Relaxed structures from a DFT study of BCl3 adsorbed on hydroxylated α-Al2O3(0001), with 15.3 bridging OH per nm²

They can include metastable forms and reference structures, such as a clean host or a free molecule. Learned potentials proposed many of the starting structures, and made any amorphous part.

A slab (Al49BCl3H21O84), relaxed in r2SCAN+rVV10 with the first 35 atoms held:
158
Lattice="12.5758 0 0 -6.2879 10.891 0 0 0 28" pbc="T T F"
Al 0.001 0 5
Al 8.085 1.556 5
Al 3.594 3.112 5
Al -0.897 4.668 5
Al 7.187 6.224 5
Al 2.696 7.78 5
Al -1.796 9.335 5
O 11.002 0.59 5.137
O 1.299 1.069 5.137
O 3.871 1.453 5.137
O 6.511 2.146 5.137
O 9.383 2.625 5.137
O -0.621 3.009 5.137
O 2.019 3.702 5.137
O 4.892 4.181 5.137
O 7.464 4.565 5.137
O -2.472 5.258 5.137
O 0.401 5.737 5.137
O 2.972 6.121 5.137
O 5.612 6.814 5.137
O -4.091 7.293 5.137
O -1.519 7.677 5.137
O 1.121 8.369 5.137
O 3.994 8.848 5.137
O 6.565 9.233 5.137
O -3.37 9.925 5.137
O -0.498 10.404 5.137
O 2.074 10.789 5.137
Al 5.391 1.038 6.002
Al 0.899 2.594 6.002
Al 8.984 4.149 6.002
Al 4.492 5.705 6.002
Al 0.001 7.261 6.002
Al -4.49 8.817 6.002
Al 3.594 10.373 6.002
Al 2.696 0.52 6.279
Al 10.778 2.076 6.277
Al 6.289 3.632 6.283
Al 1.799 5.188 6.279
Al -2.695 6.741 6.284
Al 5.39 8.296 6.281
Al 0.902 9.854 6.281
O 4.278 0.06 7.288
O 6.785 0.552 7.285
O 9.595 0.93 7.275
O -0.225 1.624 7.267
O 2.298 2.115 7.275
O 5.104 2.484 7.28
O 7.869 3.177 7.277
O 10.381 3.673 7.275
O 0.611 4.047 7.277
O 3.377 4.731 7.277
O 5.892 5.224 7.279
O 8.7 5.604 7.278
O -1.114 6.293 7.28
O 1.4 6.78 7.275
O 4.211 7.153 7.277
O 6.974 7.846 7.28
O -3.093 8.35 7.293
O -0.279 8.718 7.288
O 2.481 9.397 7.278
O 4.991 9.892 7.272
O -4.768 10.27 7.289
Al 12.561 0.001 8.137
Al 8.088 1.555 8.15
Al 3.593 3.114 8.152
Al -0.906 4.672 8.153
Al 7.19 6.222 8.157
Al 2.702 7.771 8.152
Al -1.785 9.334 8.156
Al 5.397 1.039 8.616
Al 0.88 2.62 8.591
Al 8.981 4.148 8.614
Al 4.497 5.697 8.616
Al 0.007 7.255 8.615
Al -4.491 8.816 8.62
Al 3.586 10.364 8.612
O 1.064 0.979 9.414
O 8.358 0.114 9.461
O 11.175 0.469 9.464
O 3.865 1.642 9.463
O 6.706 2.034 9.456
O 9.201 2.514 9.459
O -0.629 3.233 9.458
O 2.21 3.574 9.461
O 4.709 4.058 9.461
O 7.468 4.791 9.464
O -2.287 5.145 9.464
O 0.221 5.625 9.465
O 2.978 6.332 9.462
O 5.804 6.698 9.465
O 8.306 7.193 9.471
O -1.527 7.899 9.453
O 1.321 8.25 9.453
O 3.817 8.734 9.463
O 6.563 9.458 9.454
O -3.156 9.849 9.522
O -0.7 10.314 9.53
Al 2.59 0.563 10.262
Al 10.777 2.068 10.389
Al 6.303 3.631 10.401
Al 1.81 5.168 10.392
Al -2.692 6.73 10.405
Al 5.397 8.288 10.392
Al 0.933 9.834 10.399
Al 12.539 0.007 10.718
Al 8.068 1.575 10.717
Al 3.604 3.113 10.738
Al -0.914 4.68 10.723
Al 7.17 6.241 10.735
Al 2.686 7.782 10.725
Al -1.777 9.298 10.737
O 2.507 1.925 11.54
O 5.148 2.658 11.532
O -0.219 8.822 11.511
O -4.73 10.453 11.495
O 6.928 0.436 11.589
O 9.602 1.091 11.562
O -0.419 1.534 11.61
H 0.311 2.175 11.633
O 7.675 3.092 11.62
O -2.048 3.55 11.598
O 0.627 4.187 11.565
O 3.169 4.626 11.626
O 6.036 5.115 11.598
O 8.712 5.773 11.574
O -1.317 6.198 11.618
O 1.559 6.649 11.605
O 4.227 7.315 11.566
O 6.772 7.769 11.621
O -2.937 8.234 11.603
H 7.528 8.38 11.646
O 2.292 9.31 11.619
O 5.152 9.772 11.616
H 8.431 3.701 11.66
H 3.929 5.231 11.672
H -0.566 6.814 11.653
H 3.045 9.922 11.661
H 5.204 0.427 11.854
O -1.899 10.789 12.104
H -4.588 10.672 12.426
H 7.222 0.222 12.48
H 9.758 1.318 12.479
H 2.586 1.715 12.477
H 5.34 2.635 12.472
H -1.7 3.288 12.454
H 0.789 4.443 12.474
H 6.344 4.823 12.458
H 8.884 6.004 12.487
H 1.926 6.384 12.452
H 4.393 7.548 12.479
H -2.632 8.027 12.495
H -0.07 8.882 12.458
H 5.526 9.499 12.457
B -1.954 10.752 13.573
Cl 2.63 0.325 14.24
Cl 5.542 1.086 14.299
Cl -1.544 9.063 14.287
